Relaxed surfaces of PtCo3 (Pm-3m)

Miller indices refer to the conventional cell with roughly a = 3.6 Å. A slab's termination, or an adsorbate's site, needn't be the most stable one. Unless it was free, the lattice is the bulk crystal's, which may come from another functional.

A (111) slab with O added as an adsorbate (Co45OPt15, net moment 95.1 μB), relaxed in r2SCAN with the first 36 atoms held:
61
Lattice="7.7535 4.4765 0 0 8.953 0 0 0 22.6609" pbc="T T F"
Pt 0 0 5.808
Pt 2.584 4.476 5.808
Pt 5.169 8.953 5.808
Co 1.322 2.221 5.974
Co 3.847 2.221 5.974
Co 0 4.51 5.974
Co 5.169 4.51 5.974
Co 1.263 6.698 5.974
Co 3.906 6.698 5.974
Co 6.432 6.698 5.974
Co 2.584 8.987 5.974
Co 6.491 11.174 5.974
Co 1.284 0.741 7.937
Co 2.584 2.994 7.937
Co 1.3 5.218 7.937
Co 3.869 5.218 7.937
Co 6.469 5.218 7.937
Co 0 7.47 7.937
Co 5.169 7.47 7.937
Co 3.885 9.694 7.937
Co 6.453 9.694 7.937
Pt 0 2.984 8.001
Pt 5.169 2.984 8.001
Pt 2.584 7.461 8.001
Co 0 1.492 10.08
Pt 2.584 1.492 10.08
Co 1.292 3.73 10.08
Co 3.877 3.73 10.08
Co 6.461 3.73 10.08
Pt 0 5.969 10.08
Co 2.584 5.969 10.08
Pt 5.169 5.969 10.08
Co 1.292 8.207 10.08
Co 3.877 8.207 10.08
Co 6.461 8.207 10.08
Co 5.169 10.445 10.08
Pt 0.02 0.012 12.173
Co 1.285 2.242 12.217
Co 3.884 2.242 12.217
Pt 2.584 4.453 12.173
Co 5.171 4.464 12.198
Co 1.304 6.719 12.198
Co 3.865 6.719 12.198
Co 6.471 6.723 12.198
Co 2.585 8.945 12.217
Co 7.751 8.94 12.198
Pt 5.148 8.965 12.173
Co 6.451 11.199 12.198
Co 1.245 5.248 14.174
Co 3.925 5.248 14.173
Co 6.415 5.251 14.173
Co 0.002 7.407 14.173
Co 5.167 7.407 14.174
Co 6.507 9.728 14.173
Co 1.242 0.717 14.293
Co 2.585 3.042 14.295
Pt 5.203 3.004 14.309
Pt 2.585 7.422 14.309
Pt 7.72 7.48 14.309
Co 3.927 9.671 14.295
O 2.584 1.492 15.335

A (111) slab with O added as an adsorbate (Co45OPt15, net moment 94.1 μB), relaxed in r2SCAN with the first 36 atoms held:
61
Lattice="7.7535 4.4765 0 0 8.953 0 0 0 22.6609" pbc="T T F"
Pt 0 0 5.808
Pt 2.584 4.476 5.808
Pt 5.169 8.953 5.808
Co 1.322 2.221 5.974
Co 3.847 2.221 5.974
Co 0 4.51 5.974
Co 5.169 4.51 5.974
Co 1.263 6.698 5.974
Co 3.906 6.698 5.974
Co 6.432 6.698 5.974
Co 2.584 8.987 5.974
Co 6.491 11.174 5.974
Co 1.284 0.741 7.937
Co 2.584 2.994 7.937
Co 1.3 5.218 7.937
Co 3.869 5.218 7.937
Co 6.469 5.218 7.937
Co 0 7.47 7.937
Co 5.169 7.47 7.937
Co 3.885 9.694 7.937
Co 6.453 9.694 7.937
Pt 0 2.984 8.001
Pt 5.169 2.984 8.001
Pt 2.584 7.461 8.001
Co 0 1.492 10.08
Pt 2.584 1.492 10.08
Co 1.292 3.73 10.08
Co 3.877 3.73 10.08
Co 6.461 3.73 10.08
Pt 0 5.969 10.08
Co 2.584 5.969 10.08
Pt 5.169 5.969 10.08
Co 1.292 8.207 10.08
Co 3.877 8.207 10.08
Co 6.461 8.207 10.08
Co 5.169 10.445 10.08
Pt 0 0 12.148
Pt 2.584 4.476 12.148
Pt 5.169 8.953 12.148
Co 1.287 2.231 12.237
Co 3.891 2.247 12.202
Co 0 4.46 12.202
Co 5.177 4.476 12.237
Co 1.289 6.722 12.237
Co 3.862 6.723 12.202
Co 6.466 6.708 12.237
Co 2.576 8.952 12.237
Co 6.465 11.199 12.237
Co 2.572 2.965 14.172
Co 1.282 5.243 14.172
Co 3.9 5.221 14.172
Co 5.182 7.441 14.172
Co 3.854 9.698 14.172
Co 6.472 9.72 14.172
Co 1.372 0.792 14.262
Pt 5.109 2.95 14.337
Pt 0 3.053 14.337
Co 6.381 5.269 14.262
Co 0 7.369 14.262
Pt 2.644 7.426 14.337
O 0 0 15.269
